Relaxed point defects in YTbLi2Te4 (P2/m)

Each is one defect in a periodic cell, named by the atoms that it adds and removes. Nearby atoms may have rearranged, and its site needn't be the most stable one. Unless it was free, the lattice is the bulk crystal's, which may come from another functional.

Y in place of one Li atom (Li15Tb8Te32Y9, charge +2), relaxed in r2SCAN+rVV10:
64
Lattice="1.328 8.6851 -7.327 1.328 -8.6851 -7.327 -14.3427 0 0.029" pbc="T T T"
Te -6.497 -0.021 -13.719
Li -8.526 2.172 -12.789
Tb -1.378 -0.025 -12.738
Te -10.406 -0.014 -11.915
Te -3.262 -2.187 -11.828
Te -3.25 2.169 -11.817
Li -12.348 -2.275 -10.965
Li -5.178 -0.005 -10.979
Y 1.991 2.17 -10.997
Te 0.033 -4.352 -10.062
Te -7.094 -2.184 -10.132
Te -7.108 2.171 -10.141
Te 0.058 -0.018 -10.041
Te 0.048 4.351 -10.043
Tb -9.028 -4.347 -9.221
Li -1.852 -2.278 -9.173
Tb -8.978 -0.035 -9.215
Li -1.831 2.17 -9.175
Tb -8.982 4.372 -9.214
Te -11.035 -6.517 -8.203
Te -3.876 -4.365 -8.222
Te -11.041 -2.159 -8.214
Te -3.861 -0.018 -8.239
Te -11.009 2.165 -8.176
Te -3.862 4.354 -8.238
Te -11.039 6.506 -8.217
Y 1.33 -4.324 -7.403
Y -5.867 -6.515 -7.28
Y -5.845 -2.173 -7.316
Y -5.817 2.168 -7.347
Y -5.845 6.508 -7.317
Y -13.014 -0.025 -7.226
Y -13.016 4.362 -7.228
Te -0.675 -6.517 -6.46
Te -7.825 -4.332 -6.393
Te -0.65 -2.18 -6.415
Te -7.81 0.021 -6.412
Te -0.653 2.163 -6.436
Te -7.81 4.319 -6.41
Te -0.653 6.525 -6.416
Li -9.833 -2.067 -5.464
Li -9.835 6.405 -5.461
Tb -2.705 -4.319 -5.416
Tb -2.663 0.004 -5.412
Tb -2.658 4.332 -5.411
Li -9.865 2.172 -5.28
Te -11.735 -4.332 -4.587
Te -11.714 0.011 -4.569
Te -11.717 4.331 -4.57
Te -4.588 -2.161 -4.502
Te -4.601 2.169 -4.534
Li -6.505 -4.342 -3.653
Li -6.505 0.013 -3.655
Li 0.665 2.174 -3.669
Li -6.506 4.326 -3.653
Li -13.676 -2.065 -3.637
Te -8.42 -2.159 -2.806
Te -8.41 2.169 -2.77
Te -1.298 0.012 -2.741
Li -3.145 2.174 -2.027
Tb -10.354 0.002 -1.895
Li -3.177 -2.066 -1.845
Te -5.206 0.019 -0.896
Y 0.002 -0.023 -0.078
